Relaxed point defects in Mg2PdO4 (P1)

Each is one defect in a periodic cell, named by the atoms that it adds and removes. Nearby atoms may have rearranged, and its site needn't be the most stable one. Unless it was free, the lattice is the bulk crystal's, which may come from another functional.

One interstitial Pd atom (Mg32O64Pd17, charge +4), loosely relaxed in r2SCAN:
113
Lattice="-6.005 -5.9519 -8.4009 0.0119 -11.9847 0.0488 -6.0869 5.9639 8.4508" pbc="T T T"
O -5.967 -16.366 -6.399
O -5.844 -10.586 -6.429
Mg -4.497 -14.931 -6.257
O -5.923 -13.431 -6.204
Mg -7.527 -11.929 -6.213
Mg -7.467 -8.811 -6.219
O -5.978 -7.311 -6.203
Mg -7.508 -5.939 -6.243
Mg -4.514 -5.662 -5.854
Mg -4.241 -10.028 -5.102
O -4.451 -11.962 -4.39
O -7.524 -14.793 -4.243
O -7.553 -12.045 -4.189
O -7.514 -8.791 -4.216
O -7.598 -6.044 -4.202
O -4.467 -14.73 -4.065
Mg -6.085 -13.418 -4.099
Mg -6.092 -7.359 -4.06
Pd -3.017 -7.395 -4.109
O -4.471 -6.03 -3.999
O -4.566 -8.673 -3.899
Mg -7.533 -4.395 -3.179
Mg -7.573 -10.385 -3.122
O -3.113 -13.417 -2.157
O -9.156 -13.524 -2.145
O -5.833 -13.414 -2.103
O -9.179 -7.515 -2.135
O -3.113 -7.456 -2.072
Pd -4.511 -2.914 -2.114
Mg -4.524 -11.916 -2.027
O -9.168 -10.467 -1.951
O -3.16 -10.413 -1.987
Pd -4.531 -8.895 -1.968
O -5.867 -7.435 -1.957
Mg -4.522 -5.918 -2.047
O -9.173 -4.484 -2.024
O -5.899 -4.356 -1.977
O -3.143 -4.388 -1.955
O -5.901 -10.382 -1.948
Mg -1.435 -1.519 -1.172
Mg -1.4 -7.52 -1.073
Mg -7.486 -1.508 -1.11
Mg -7.542 -7.538 -1.009
O -10.546 -3.19 -0.138
O -4.499 -3.07 -0.051
O -10.563 -11.851 0.044
O -4.507 -11.797 0.031
O -10.563 -9.174 0.01
O -4.506 -9.126 0.044
O -10.564 -5.862 -0.007
O -4.487 -5.737 0.038
Pd -9.021 -4.516 -0.047
O -7.541 -11.821 0.107
O -1.502 -11.83 0.053
Pd -9.048 -10.506 0.051
Pd -6.04 -10.486 0.098
Pd -2.99 -10.487 0.052
O -7.57 -9.173 0.136
O -1.469 -9.159 0.073
O -7.513 -5.793 0.061
O -1.491 -5.797 0.058
Pd -6.02 -4.441 0.056
Pd -2.97 -4.429 0.055
O -7.583 -3.142 0.08
O -1.421 -3.118 0.072
Mg -10.65 -1.63 0.989
Mg -4.562 -7.405 1.25
Mg -4.574 -1.397 1.256
O -2.863 -10.49 2.011
Pd -10.563 -6.13 2.034
O -9.062 -4.671 1.967
O -6.131 -4.455 2.033
O -2.791 -4.422 2.02
O -6.14 -10.516 2.075
O -9.087 -10.419 2.055
Mg -7.466 -9.018 2.217
Mg -1.533 -8.998 2.164
O -6.21 -7.515 2.167
O -2.859 -7.464 2.217
Mg -7.416 -5.997 2.191
Mg -7.5 -2.927 2.166
O -6.222 -1.49 2.155
O -2.896 -1.462 2.23
Mg -7.533 -0.017 2.187
O -9.114 -7.493 2.27
O -9.154 -1.392 2.297
Mg -4.44 -4.517 3.115
Mg -4.478 1.426 3.087
O -7.737 -2.909 4.148
O -7.63 -8.806 4.244
Pd -3.003 -7.472 4.209
Mg -6.043 -7.449 4.194
O -7.589 -6.072 4.225
Mg -6.089 -1.505 4.177
Pd -3.022 -1.485 4.219
O -7.619 -0.127 4.232
O -4.518 -0.142 4.242
O -4.495 -8.883 4.317
Pd -9.04 -7.435 4.294
O -4.481 -6.111 4.258
O -4.503 -2.905 4.358
Mg -7.716 1.534 5.239
Mg -7.602 -4.439 5.326
Mg -4.583 -0.071 6.214
Pd -4.552 2.963 6.236
O -5.867 -7.557 6.299
Mg -4.542 -6.024 6.266
Pd -4.549 -3.02 6.337
O -5.913 -1.583 6.262
O -5.936 -4.5 6.431
O -5.977 1.507 6.384
Pd -6.074 -4.547 8.445
Pd -6.071 1.458 8.387

One interstitial Pd atom (Mg32O64Pd17, charge +3, atomic moments summing to 1 μB), loosely relaxed in r2SCAN:
113
Lattice="-6.005 -5.9519 -8.4009 0.0119 -11.9847 0.0488 -6.0869 5.9639 8.4508" pbc="T T T"
O -5.867 -10.59 -6.476
O -5.963 -16.374 -6.39
Mg -7.514 -14.928 -6.224
Mg -4.5 -14.932 -6.197
O -5.941 -13.476 -6.17
Mg -7.5 -11.934 -6.222
Mg -7.451 -8.84 -6.23
O -5.978 -7.305 -6.21
Mg -7.507 -5.939 -6.245
Mg -4.513 -5.677 -5.874
Mg -4.253 -10.182 -5.035
O -7.517 -14.774 -4.228
O -7.549 -12.033 -4.187
O -7.513 -8.798 -4.223
O -7.587 -6.05 -4.205
Mg -6.061 -13.387 -4.071
Pd -2.96 -13.392 -4.113
O -4.448 -11.963 -4.136
Mg -6.079 -7.378 -4.08
Pd -3.012 -7.41 -4.124
O -4.465 -14.735 -4.031
O -4.468 -6.047 -4.014
O -4.55 -8.709 -3.929
Mg -7.519 -4.389 -3.19
Mg -7.572 -10.384 -3.117
O -9.176 -7.509 -2.151
O -9.154 -13.506 -2.142
O -5.842 -13.431 -2.053
O -3.113 -13.431 -2.102
Mg -4.522 -11.913 -2.055
O -3.108 -7.465 -2.088
Mg -4.521 -5.923 -2.059
O -9.165 -4.449 -2.066
Pd -4.514 -2.919 -2.089
O -3.145 -10.399 -1.961
Pd -4.527 -8.9 -1.98
O -5.869 -7.444 -1.982
O -5.9 -4.369 -1.977
O -3.144 -4.396 -1.955
O -9.167 -10.461 -1.945
O -5.908 -10.372 -1.935
Mg -1.393 -7.516 -1.083
Mg -7.495 -1.513 -1.089
Mg -1.432 -1.524 -1.15
Mg -7.541 -7.532 -1.021
O -10.571 -5.796 -0.18
O -10.552 -3.175 -0.17
Pd -9.036 -4.507 -0.079
O -4.507 -11.779 0.034
O -10.561 -9.168 0.012
O -4.506 -9.111 0.04
O -7.528 -5.794 0.043
O -4.493 -5.753 0.029
O -1.488 -5.8 0.037
O -4.503 -3.085 -0.03
O -10.561 -11.854 0.064
O -7.539 -11.812 0.113
O -1.5 -11.82 0.061
Pd -9.05 -10.5 0.058
Pd -6.042 -10.473 0.102
Pd -2.985 -10.472 0.063
O -7.576 -9.161 0.14
O -1.461 -9.149 0.08
Pd -6.028 -4.45 0.055
Pd -2.974 -4.44 0.055
O -7.577 -3.143 0.089
O -1.442 -3.117 0.08
Mg -10.641 -1.664 1.008
Mg -4.572 -1.396 1.247
Mg -4.562 -7.398 1.256
O -9.085 -4.682 1.934
O -2.852 -10.476 2.024
Pd -10.571 -6.182 1.995
O -6.143 -4.466 2.033
O -2.799 -4.439 2.019
O -6.145 -10.5 2.079
O -9.089 -10.426 2.059
O -6.222 -1.493 2.149
Mg -7.485 -8.995 2.228
O -6.213 -7.499 2.162
O -2.858 -7.457 2.218
Mg -7.454 -6.002 2.188
Mg -7.514 -2.933 2.159
O -2.887 -1.472 2.218
Mg -7.527 -0.011 2.189
O -9.1 -7.527 2.329
O -9.14 -1.383 2.286
Mg -4.449 -4.521 3.107
Mg -4.478 1.444 3.083
O -7.723 -2.914 4.146
O -7.619 -8.806 4.243
Pd -2.997 -7.458 4.21
Mg -6.053 -7.44 4.19
O -7.596 -6.063 4.234
Mg -6.087 -1.509 4.165
Pd -3.016 -1.487 4.206
O -7.621 -0.132 4.232
O -4.515 -0.146 4.211
O -4.493 -8.862 4.301
O -4.483 -6.102 4.262
O -4.498 -2.907 4.352
Mg -7.723 1.543 5.226
Mg -7.601 -4.44 5.334
O -5.912 -1.579 6.242
Mg -4.584 -0.045 6.178
Pd -4.556 2.982 6.217
O -5.875 -7.539 6.3
Mg -4.544 -6.018 6.271
Pd -4.548 -3.013 6.335
O -5.985 1.538 6.333
O -5.933 -4.492 6.439
Pd -6.071 1.467 8.348
Pd -6.069 -4.541 8.454

O in place of one Mg atom (Mg31O65Pd16, charge +2), loosely relaxed in r2SCAN:
112
Lattice="-6.005 -5.9519 -8.4009 0.0119 -11.9847 0.0488 -6.0869 5.9639 8.4508" pbc="T T T"
Pd -6 -16.426 -8.337
O -6.07 -16.378 -6.353
O -6.121 -10.455 -6.395
Mg -7.571 -11.863 -6.16
Mg -7.517 -8.897 -6.239
O -6.155 -7.448 -6.242
Mg -7.494 -5.965 -6.232
Mg -7.513 -14.953 -6.129
O -5.962 -13.275 -6.007
Mg -4.465 -10.369 -5.391
Mg -4.43 -4.586 -5.33
O -5.729 -13.067 -4.6
O -4.565 -12.208 -4.332
O -7.732 -14.856 -4.156
O -7.805 -11.948 -4.152
O -7.589 -8.818 -4.202
Pd -9.039 -7.435 -4.159
Mg -6.043 -7.445 -4.225
O -7.595 -6.068 -4.174
Pd -9.029 -13.418 -4.122
O -4.494 -8.893 -4.057
O -4.471 -6.116 -4.127
O -4.328 -3.027 -4.047
Mg -7.602 -4.439 -3.088
Mg -7.608 -10.352 -3.04
O -9.195 -13.489 -2.083
O -3.133 -13.517 -2.144
Mg -4.566 -12.031 -2.072
Pd -4.53 -8.992 -2.077
O -9.183 -7.506 -2.099
O -5.874 -7.535 -2.115
O -3.148 -7.538 -2.139
Mg -4.543 -6.009 -2.123
Pd -4.53 -3.002 -2.109
O -5.91 -10.466 -1.983
O -3.173 -10.5 -1.993
O -5.919 -4.455 -1.99
O -3.154 -4.492 -1.975
O -5.832 -1.563 -1.995
O -9.216 -10.437 -1.918
O -9.216 -4.456 -1.949
Mg -7.49 -7.535 -1.062
Mg -1.466 -7.537 -1.121
Mg -7.524 -1.563 -1.091
Mg -1.466 -1.541 -1.114
O -10.577 -11.799 0.045
O -4.495 -11.82 0.011
O -10.572 -9.095 0.026
O -4.521 -9.13 -0.025
O -10.593 -5.832 0.011
O -4.529 -5.84 -0.009
Pd -3.021 -4.509 0.04
Pd -0.018 -4.505 0.024
O -10.587 -3.131 -0.009
O -4.529 -3.146 -0.048
O -7.555 -11.822 0.082
O -1.495 -11.804 0.074
Pd -9.049 -10.489 0.094
Pd -6.032 -10.506 0.074
Pd -2.996 -10.484 0.058
O -7.537 -9.169 0.102
O -1.482 -9.109 0.131
O -1.506 -5.856 0.077
O -7.563 -5.834 0.063
Pd -9.064 -4.504 0.061
Pd -6.049 -4.509 0.055
O -7.568 -3.181 0.09
O -1.523 -3.17 0.055
Mg -10.48 -7.43 1.204
Mg -10.637 -1.422 1.237
Mg -4.586 -1.441 1.231
Mg -4.541 -7.433 1.266
O -6.101 -10.521 2.05
O -2.881 -10.479 2.02
O -8.932 -4.535 2.028
O -6.13 -4.515 2.032
O -2.926 -4.453 2.004
O -8.906 -10.506 2.056
Mg -7.48 -9.003 2.214
O -6.16 -7.513 2.215
Mg -7.509 -6.035 2.205
Mg -7.535 -2.998 2.202
O -6.202 -1.522 2.183
Mg -7.541 -0.047 2.184
O -8.924 -7.552 2.291
O -2.856 -7.47 2.278
O -8.998 -1.526 2.277
O -2.94 -1.472 2.257
Mg -4.477 1.441 3.119
Mg -4.501 -4.535 3.154
Mg -6.067 -7.469 4.234
O -7.62 -2.887 4.23
Mg -6.084 -1.492 4.204
O -7.645 -0.143 4.246
O -7.571 -8.87 4.27
Pd -9.045 -7.576 4.264
O -7.677 -6.128 4.256
O -4.538 -6.122 4.317
Pd -9.085 -1.515 4.262
O -4.515 -0.123 4.292
O -4.518 -8.883 4.398
O -4.52 -2.898 4.383
Mg -7.631 -4.476 5.323
Mg -7.655 1.502 5.301
O -5.913 -7.536 6.348
Mg -4.591 -6.008 6.332
O -5.915 -1.541 6.316
Mg -4.587 -0.024 6.294
Pd -4.584 2.984 6.335
Pd -4.575 -3 6.363
O -5.974 1.52 6.439
O -5.972 -4.462 6.473

O in place of one Mg atom (Mg31O65Pd16, charge -2), loosely relaxed in r2SCAN:
112
Lattice="-6.005 -5.9519 -8.4009 0.0119 -11.9847 0.0488 -6.0869 5.9639 8.4508" pbc="T T T"
O -6.088 -16.421 -6.356
O -6.089 -10.482 -6.399
Mg -7.502 -8.93 -6.291
Mg -7.507 -5.985 -6.279
Mg -7.494 -14.913 -6.181
O -6.153 -13.448 -6.197
Mg -7.497 -11.977 -6.207
O -6.175 -7.46 -6.234
Mg -4.445 -10.519 -5.301
Mg -4.447 -4.527 -5.329
Mg -6.051 -7.45 -4.263
O -7.581 -14.814 -4.151
Pd -2.995 -13.457 -4.158
Mg -6.03 -13.426 -4.185
O -7.592 -8.843 -4.24
O -7.606 -6.087 -4.209
O -4.494 -14.87 -4.05
O -7.6 -12.074 -4.137
O -4.474 -12.065 -4.098
O -4.494 -8.877 -4.083
O -4.498 -6.078 -4.146
Mg -7.583 -10.408 -3.12
Mg -7.592 -4.453 -3.143
O -3.169 -13.554 -2.167
O -5.902 -7.52 -2.174
O -3.155 -7.51 -2.162
O -5.866 -13.496 -2.079
Mg -4.49 -11.994 -2.083
Pd -4.544 -8.965 -2.093
O -9.169 -7.518 -2.14
Mg -4.572 -5.993 -2.14
Pd -10.55 -3.026 -2.07
Pd -4.536 -2.987 -2.108
O -9.191 -1.517 -2.112
O -5.918 -10.438 -1.981
O -9.159 -4.536 -1.955
O -5.96 -4.479 -1.987
O -3.182 -4.503 -1.993
O -9.176 -10.426 -1.948
O -3.153 -10.422 -1.945
Mg -7.49 -7.523 -1.08
Mg -1.468 -7.538 -1.13
Mg -7.497 -1.549 -1.077
O -4.52 -11.8 0.018
O -10.548 -11.732 0.031
O -10.541 -9.065 -0.01
O -4.587 -9.068 -0.042
O -10.534 -5.89 -0.005
O -4.595 -5.884 -0.038
O -1.519 -5.887 0.041
Pd -0.007 -4.56 0.02
Pd -6.054 -4.519 0.049
Pd -3.017 -4.547 0.032
O -1.52 -3.295 0.029
O -10.528 -3.222 -0.019
O -4.543 -3.149 -0.048
O -7.547 -11.815 0.079
O -1.535 -11.684 0.089
Pd -6.043 -10.475 0.066
Pd -9.037 -10.447 0.081
Pd -3.014 -10.439 0.088
Pd -0.017 -10.442 0.064
O -7.51 -9.113 0.101
O -1.521 -9.092 0.112
O -7.525 -5.872 0.082
Pd -9.035 -4.554 0.063
O -7.564 -3.171 0.086
Mg -10.754 -1.449 1.101
Mg -4.598 -7.433 1.238
Mg -4.594 -1.451 1.186
Mg -10.622 -7.431 1.29
O -8.927 -10.467 2.046
O -6.131 -10.487 2.046
O -8.932 -4.515 2.035
O -6.13 -4.504 2.038
O -2.898 -4.529 2.009
O -2.895 -10.463 2.057
Mg -7.534 -8.955 2.208
O -6.189 -7.493 2.214
Mg -7.538 -6.023 2.214
Mg -7.56 -2.976 2.182
O -9.05 -1.487 2.222
O -6.218 -1.498 2.159
O -2.96 -1.502 2.227
Mg -7.566 -0.02 2.17
O -8.969 -7.485 2.276
O -2.955 -7.487 2.292
Mg -4.492 -4.575 3.138
Mg -4.511 1.439 3.109
O -7.599 -8.866 4.238
Mg -6.103 -7.482 4.178
O -7.635 -2.878 4.217
Pd -9.107 -1.485 4.227
Mg -6.099 -1.482 4.177
Pd -3.045 -1.506 4.207
O -7.656 -0.102 4.241
Pd -3.047 -7.49 4.278
O -7.621 -6.122 4.273
O -4.541 -2.921 4.347
O -4.529 -0.129 4.281
O -4.546 -8.895 4.388
O -4.555 -6.129 4.365
Mg -7.648 -4.486 5.333
Mg -7.653 1.579 5.343
Pd -4.565 -3.005 6.339
O -5.92 -1.557 6.291
Mg -4.567 -0.055 6.292
Mg -4.547 -5.973 6.356
O -5.946 1.462 6.416
O -5.868 4.395 6.381
O -5.964 -4.453 6.46
O -6.24 4.518 7.731

O in place of one Mg atom (Mg31O65Pd16, charge +1, atomic moments summing to 0.9 μB), loosely relaxed in r2SCAN:
112
Lattice="-6.005 -5.9519 -8.4009 0.0119 -11.9847 0.0488 -6.0869 5.9639 8.4508" pbc="T T T"
Pd -6.001 -16.426 -8.332
O -6.123 -10.447 -6.391
O -6.067 -16.383 -6.348
O -6.161 -7.448 -6.251
Mg -7.568 -11.866 -6.155
Mg -7.521 -8.896 -6.234
Mg -7.493 -5.964 -6.226
Mg -7.503 -14.946 -6.117
O -5.971 -13.265 -6.022
Mg -4.464 -10.377 -5.385
Mg -4.423 -4.585 -5.316
O -5.74 -13.04 -4.606
O -4.552 -12.203 -4.337
O -7.736 -14.865 -4.161
O -7.835 -11.933 -4.154
O -7.579 -8.812 -4.203
Mg -6.045 -7.444 -4.227
O -7.591 -6.071 -4.169
O -4.492 -8.895 -4.057
O -4.483 -6.126 -4.13
O -4.304 -3.047 -4.05
Mg -7.597 -4.434 -3.095
Mg -7.611 -10.345 -3.045
O -9.199 -13.489 -2.084
O -3.125 -13.521 -2.142
Mg -4.566 -12.041 -2.082
Pd -4.529 -8.995 -2.076
O -9.184 -7.504 -2.097
O -5.87 -7.535 -2.109
O -3.147 -7.541 -2.137
Mg -4.542 -6.007 -2.131
Pd -4.519 -3.009 -2.104
O -5.909 -10.468 -1.988
O -3.171 -10.503 -1.996
O -9.216 -4.456 -1.95
O -5.917 -4.458 -1.989
O -3.145 -4.508 -1.972
O -5.824 -1.555 -1.979
O -9.216 -10.435 -1.917
Mg -7.488 -7.535 -1.063
Mg -1.467 -7.536 -1.12
Mg -7.514 -1.568 -1.106
Mg -1.467 -1.541 -1.113
O -10.576 -11.8 0.045
O -4.489 -11.818 0.009
O -10.571 -9.095 0.029
O -4.52 -9.132 -0.024
O -10.595 -5.832 0.013
O -4.529 -5.84 -0.009
Pd -3.019 -4.51 0.04
Pd -0.023 -4.504 0.027
O -4.529 -3.152 -0.036
O -10.587 -3.13 -0.007
O -7.555 -11.825 0.078
O -1.493 -11.806 0.077
Pd -9.045 -10.49 0.094
Pd -6.031 -10.508 0.07
Pd -2.993 -10.484 0.058
O -7.536 -9.17 0.101
O -1.477 -9.106 0.134
O -1.505 -5.859 0.078
O -7.565 -5.837 0.063
Pd -9.062 -4.505 0.06
Pd -6.051 -4.508 0.055
O -7.571 -3.18 0.089
O -1.525 -3.168 0.058
Mg -10.487 -7.43 1.214
Mg -10.636 -1.421 1.243
Mg -4.594 -1.446 1.224
Mg -4.545 -7.431 1.265
O -6.098 -10.522 2.046
O -2.879 -10.476 2.02
O -8.933 -4.534 2.028
O -6.133 -4.518 2.032
O -2.929 -4.454 2.008
O -8.902 -10.513 2.056
Mg -7.476 -9.003 2.216
O -6.162 -7.515 2.207
Mg -7.509 -6.038 2.209
Mg -7.53 -2.997 2.203
O -6.203 -1.524 2.177
Mg -7.533 -0.053 2.183
O -8.923 -7.555 2.285
O -2.862 -7.47 2.274
O -8.995 -1.528 2.274
O -2.947 -1.467 2.255
Mg -4.475 1.442 3.122
Mg -4.506 -4.535 3.155
Mg -6.072 -7.46 4.228
O -7.609 -2.887 4.231
Mg -6.082 -1.489 4.194
Pd -3.041 -1.482 4.241
O -7.642 -0.141 4.246
O -7.563 -8.867 4.268
Pd -9.051 -7.581 4.263
Pd -3.038 -7.471 4.275
O -7.668 -6.124 4.256
O -4.552 -6.11 4.324
Pd -9.082 -1.514 4.26
O -4.524 -0.116 4.298
O -4.529 -8.885 4.398
O -4.528 -2.899 4.384
Mg -7.628 -4.479 5.315
Mg -7.66 1.506 5.295
Mg -4.591 -6.006 6.329
O -5.916 -1.539 6.319
Mg -4.588 -0.022 6.293
Pd -4.587 2.984 6.334
O -5.914 -7.535 6.352
Pd -4.576 -2.998 6.363
O -5.978 1.519 6.441
O -5.973 -4.459 6.478

O in place of one Mg atom (Mg31O65Pd16, charge -1, atomic moments summing to 0.9 μB), loosely relaxed in r2SCAN:
112
Lattice="-6.005 -5.9519 -8.4009 0.0119 -11.9847 0.0488 -6.0869 5.9639 8.4508" pbc="T T T"
Pd -6.017 -16.41 -8.323
O -6.084 -10.475 -6.389
O -6.081 -16.423 -6.346
Mg -7.503 -8.929 -6.264
Mg -7.486 -14.912 -6.179
O -6.153 -13.443 -6.204
Mg -7.494 -11.972 -6.204
O -6.168 -7.456 -6.241
Mg -7.506 -5.977 -6.247
Mg -4.441 -10.517 -5.289
Mg -4.448 -4.519 -5.309
Mg -6.021 -13.423 -4.188
O -7.58 -8.83 -4.225
Mg -6.042 -7.446 -4.246
O -7.601 -6.087 -4.187
O -7.574 -14.806 -4.15
O -7.6 -12.073 -4.141
O -4.468 -12.064 -4.098
O -4.486 -8.874 -4.068
O -4.484 -6.084 -4.137
O -4.487 -14.861 -4.044
Mg -7.573 -10.405 -3.122
Mg -7.583 -4.443 -3.138
O -3.174 -13.543 -2.177
O -9.183 -13.492 -2.07
O -5.865 -13.494 -2.081
Mg -4.497 -11.991 -2.087
Pd -4.535 -8.971 -2.079
O -9.18 -7.511 -2.123
O -5.892 -7.525 -2.141
O -3.148 -7.515 -2.141
Mg -4.561 -5.989 -2.134
Pd -10.539 -3.019 -2.078
Pd -4.535 -2.981 -2.104
O -5.918 -10.438 -1.975
O -9.183 -4.491 -1.964
O -5.956 -4.477 -1.982
O -3.168 -4.484 -1.987
O -9.166 -10.426 -1.949
O -3.144 -10.435 -1.938
Mg -7.5 -7.533 -1.069
Mg -1.462 -7.54 -1.107
Mg -7.492 -1.547 -1.082
O -10.586 -11.806 0.013
O -4.517 -11.801 0.023
O -10.534 -9.088 -0.006
O -4.584 -9.085 -0.035
O -10.54 -5.863 -0.005
O -4.572 -5.86 -0.036
Pd -6.051 -4.508 0.047
Pd -3.016 -4.531 0.037
Pd -0.007 -4.536 0.034
O -10.549 -3.164 -0.022
O -4.534 -3.146 -0.041
O -7.556 -11.826 0.088
O -1.537 -11.678 0.146
Pd -9.055 -10.484 0.076
Pd -6.046 -10.488 0.07
Pd -3.015 -10.44 0.095
O -7.558 -9.16 0.097
O -1.51 -9.108 0.122
O -1.513 -5.863 0.052
O -7.552 -5.844 0.066
Pd -9.049 -4.522 0.061
O -1.524 -3.278 0.08
O -7.564 -3.163 0.087
Mg -4.581 -7.43 1.223
Mg -4.577 -1.451 1.199
Mg -10.675 -1.448 1.213
Mg -10.621 -7.427 1.286
O -8.939 -10.497 2.04
O -6.138 -10.49 2.045
O -8.937 -4.503 2.024
O -6.133 -4.512 2.034
O -2.9 -4.525 2.013
O -2.896 -10.455 2.063
O -6.204 -7.502 2.147
Mg -7.555 -8.969 2.197
Mg -7.551 -6.021 2.193
Mg -7.538 -2.982 2.194
O -6.201 -1.504 2.166
O -2.95 -1.498 2.247
Mg -7.548 -0.029 2.185
O -8.97 -7.488 2.271
O -2.948 -7.485 2.289
O -9.005 -1.499 2.26
Mg -4.499 -4.562 3.133
Mg -4.516 1.426 3.104
Mg -6.095 -7.483 4.098
O -7.588 -8.861 4.224
O -7.622 -2.885 4.228
Mg -6.089 -1.491 4.189
Pd -3.042 -1.504 4.224
Pd -9.078 -7.488 4.285
Pd -3.038 -7.491 4.27
O -7.61 -6.127 4.255
O -4.557 -6.139 4.343
Pd -9.09 -1.495 4.254
O -7.64 -0.113 4.253
O -4.527 -0.13 4.291
O -4.53 -8.903 4.387
O -4.535 -2.918 4.36
Mg -7.643 -4.499 5.331
Mg -7.653 1.572 5.318
Mg -4.513 -5.943 6.318
Pd -4.563 -3.009 6.35
O -5.918 -1.565 6.308
Mg -4.582 -0.05 6.297
O -5.911 4.369 6.256
O -5.947 1.497 6.426
O -5.959 -4.477 6.464
O -6.537 4.451 7.407

O in place of one Pd atom (Mg32O65Pd15, charge -2), loosely relaxed in r2SCAN:
112
Lattice="-6.005 -5.9519 -8.4009 0.0119 -11.9847 0.0488 -6.0869 5.9639 8.4508" pbc="T T T"
O -5.72 -16.886 -7.873
O -5.931 -4.637 -6.488
O -6.084 -10.485 -6.395
O -6.18 -7.515 -6.253
O -6.131 -13.488 -6.24
Mg -7.479 -12.01 -6.227
Mg -7.518 -8.972 -6.219
Mg -4.438 -10.523 -5.281
Mg -4.332 -4.523 -5.278
O -7.551 -14.854 -4.229
Mg -6.035 -13.463 -4.231
O -7.566 -12.08 -4.16
O -7.584 -8.85 -4.194
Mg -6.063 -7.441 -4.242
O -7.585 -6.076 -4.234
O -4.48 -14.877 -4.056
Pd -9.021 -13.444 -4.132
O -4.485 -12.088 -4.115
O -4.491 -8.867 -4.084
O -4.487 -6.082 -4.142
Mg -7.608 -4.446 -3.17
Mg -7.617 -10.432 -3.098
O -3.145 -7.509 -2.167
O -5.888 -13.526 -2.118
O -3.161 -13.538 -2.149
Mg -4.544 -11.989 -2.101
Pd -4.541 -8.966 -2.082
O -5.892 -7.496 -2.13
O -9.153 -7.437 -2.124
Mg -4.551 -5.998 -2.142
Pd -4.547 -2.994 -2.119
O -9.197 -13.455 -2.036
O -3.184 -10.458 -1.975
O -5.937 -10.434 -1.98
Pd -10.563 -8.938 -2.029
O -5.944 -4.46 -1.999
O -3.157 -4.474 -2.005
O -9.194 -4.43 -1.964
O -9.185 -10.438 -1.902
Mg -1.449 -7.639 -1.097
Mg -7.519 -7.521 -1.07
Mg -7.498 -1.508 -1.069
Mg -1.508 -1.538 -1.12
O -10.298 -8.886 -0.053
O -4.528 -3.138 -0.058
O -4.607 -11.858 -0.023
O -4.567 -9.08 -0.046
O -10.565 -5.8 0.008
O -4.537 -5.841 -0.031
O -1.502 -5.849 0.022
Pd -3.009 -4.522 0.023
Pd -0.005 -4.51 0.025
O -10.573 -3.111 -0.002
O -7.564 -11.823 0.11
Pd -6.048 -10.483 0.067
Pd -3.042 -10.521 0.058
Pd -9.04 -10.385 0.116
O -7.507 -9.099 0.112
O -1.745 -9.071 0.114
O -7.557 -5.816 0.078
Pd -9.049 -4.481 0.062
Pd -6.046 -4.497 0.051
O -1.518 -3.19 0.054
O -7.545 -3.146 0.089
O -1.944 -0.113 0.058
O -10.58 -11.693 0.286
Mg -4.556 -7.454 1.235
Mg -10.597 -7.444 1.245
Mg -4.564 -1.411 1.204
Mg -10.64 -1.503 1.305
O -2.866 -10.527 2.035
O -2.893 -4.55 1.993
O -8.931 -4.472 2.031
O -6.117 -4.486 2.033
Mg -1.551 -0.112 2.041
O -6.089 -10.469 2.053
O -8.86 -10.423 2.086
Mg -1.485 -8.996 2.079
Mg -7.483 -8.928 2.22
O -6.159 -7.453 2.228
Mg -7.519 -5.992 2.231
Mg -7.516 -2.958 2.201
O -6.182 -1.495 2.177
Mg -7.506 -0.006 2.172
O -8.954 -7.451 2.298
O -2.931 -7.506 2.3
O -2.968 -1.576 2.268
O -8.97 -1.477 2.257
Mg -4.461 1.448 3.111
Mg -4.484 -4.532 3.165
Mg -6.061 -7.444 4.243
O -7.628 -2.863 4.222
Mg -6.066 -1.491 4.201
Pd -3.039 -1.503 4.237
O -7.634 -0.112 4.237
O -7.586 -8.847 4.263
Pd -9.073 -7.478 4.278
O -7.636 -6.098 4.294
O -4.473 -6.116 4.329
Pd -9.082 -1.49 4.25
O -4.514 -0.108 4.29
O -4.522 -8.887 4.408
O -4.527 -2.898 4.356
Mg -7.623 1.532 5.291
Mg -7.6 -4.432 5.38
Mg -4.636 -5.925 6.325
O -5.892 -4.425 6.272
O -5.91 -1.521 6.309
Mg -4.568 -0.023 6.293
Pd -4.572 3.009 6.341
O -5.903 -7.513 6.381
O -5.957 1.534 6.431
